Relaxed point defects in SrK2Cl4 (I-42d)

Each is one defect in a periodic cell, named by the atoms that it adds and removes. Nearby atoms may have rearranged, and its site needn't be the most stable one. Unless it was free, the lattice is the bulk crystal's, which may come from another functional.

One Cl vacancy (Cl31K16Sr8, charge +1), relaxed in r2SCAN:
55
Lattice="-9.0831 9.0831 0 9.0831 9.0831 0 0 9.0831 -9.3266" pbc="T T T"
Cl 6.215 17.541 -9.006
Cl -2.904 17.617 -8.987
Cl -6.222 18.782 -8.952
Cl 2.814 18.756 -8.93
Cl 0.376 15.74 -8.503
K -5.573 15.882 -8.195
K 3.587 15.86 -8.243
K 5.509 20.386 -8.193
K -3.559 20.471 -8.16
Cl 2.827 12.992 -7.421
Cl -2.906 14.164 -7.374
Cl 6.222 14.234 -7.387
Cl 2.854 22.079 -7.412
Sr -0.005 22.668 -7.004
Sr -0.057 13.357 -6.88
Cl -0.511 19.645 -6.695
Cl 0.603 7.343 -6.607
Cl -0.635 10.58 -6.612
K -2.218 17.074 -5.962
K 2.313 10.056 -5.861
K 6.734 17.063 -5.843
K 2.358 19.26 -5.838
Cl 3.69 16.417 -5.232
Cl -3.876 10.727 -5.052
Cl 5.204 10.759 -5.102
Cl -5.103 16.48 -5.092
Sr -4.527 13.611 -4.726
Sr 4.553 13.619 -4.683
Cl -7.397 13.004 -4.274
Cl 1.672 12.98 -4.279
Cl -1.604 14.262 -4.327
Cl 7.407 14.239 -4.225
K 1.048 6.832 -3.606
K -1.033 11.358 -3.522
K -1.008 20.429 -3.521
K 1.084 15.868 -3.416
Cl 1.681 9.714 -2.762
Cl -1.655 17.533 -2.833
Cl 1.706 18.782 -2.768
Cl -1.625 8.455 -2.731
Sr 4.573 9.084 -2.395
Sr -4.517 9.123 -2.252
Cl 4.011 15.322 -2.007
Cl 3.783 6.232 -1.936
Cl 5.195 11.931 -1.936
Cl -3.877 11.991 -1.947
K -6.761 12.543 -1.192
K 2.322 12.64 -1.182
K -2.294 14.72 -1.202
K -2.186 5.613 -1.081
Cl -0.546 2.967 -0.366
Cl -0.622 12.114 -0.413
Cl 0.643 15.348 -0.428
Sr -0.051 9.323 -0.197
Sr -0.004 0.014 -0.007

One Cl vacancy (Cl31K16Sr8, charge -1), relaxed in r2SCAN:
55
Lattice="-9.0831 9.0831 0 9.0831 9.0831 0 0 9.0831 -9.3266" pbc="T T T"
Sr 0.017 18.075 -9.181
Cl -2.921 17.569 -8.988
Cl 2.925 18.816 -9.022
Cl 6.234 17.54 -8.897
Cl -6.248 18.783 -8.902
K -5.554 15.901 -8.155
K -3.513 20.434 -8.151
K 5.581 20.432 -8.168
K 3.466 15.924 -8.127
Cl 2.886 12.996 -7.39
Cl -2.904 14.212 -7.38
Cl 6.216 14.252 -7.406
Cl 2.837 22.089 -7.412
Sr 0.041 13.842 -6.975
Sr -0.005 22.73 -7.008
Cl 0.626 7.412 -6.583
Cl -0.608 10.803 -6.611
Cl -0.665 19.952 -6.559
K -2.134 17.122 -5.86
K 2.207 19.092 -5.878
K -2.252 8.087 -5.843
K 2.268 10.13 -5.85
Cl -3.957 10.762 -5.084
Cl 5.15 10.762 -5.066
Cl -5.11 16.486 -5.086
Cl 3.99 16.497 -5.024
Sr -4.538 13.622 -4.682
Sr 4.529 13.626 -4.667
Cl -7.391 13.015 -4.253
Cl 7.4 14.229 -4.264
Cl 1.702 12.983 -4.216
Cl -1.722 14.183 -4.192
K 1.01 15.91 -3.59
K 1.023 6.812 -3.511
K -0.991 11.321 -3.493
K -1.008 20.429 -3.511
Cl -1.683 8.444 -2.777
Cl 1.705 9.676 -2.807
Cl -1.682 17.559 -2.704
Cl 1.694 18.785 -2.726
Sr -4.529 9.063 -2.352
Sr 4.539 9.092 -2.354
Cl 3.938 6.227 -1.927
Cl -3.938 11.925 -1.916
Cl 5.162 11.961 -1.94
Cl 3.917 15.292 -1.906
K 2.266 3.514 -1.151
K -2.267 5.561 -1.152
K 2.269 12.593 -1.164
K -2.275 14.632 -1.154
Cl -0.63 2.839 -0.457
Cl 0.636 6.183 -0.474
Cl -0.603 11.921 -0.393
Cl 0.604 15.309 -0.407
Sr 9.077 9.095 -0.008
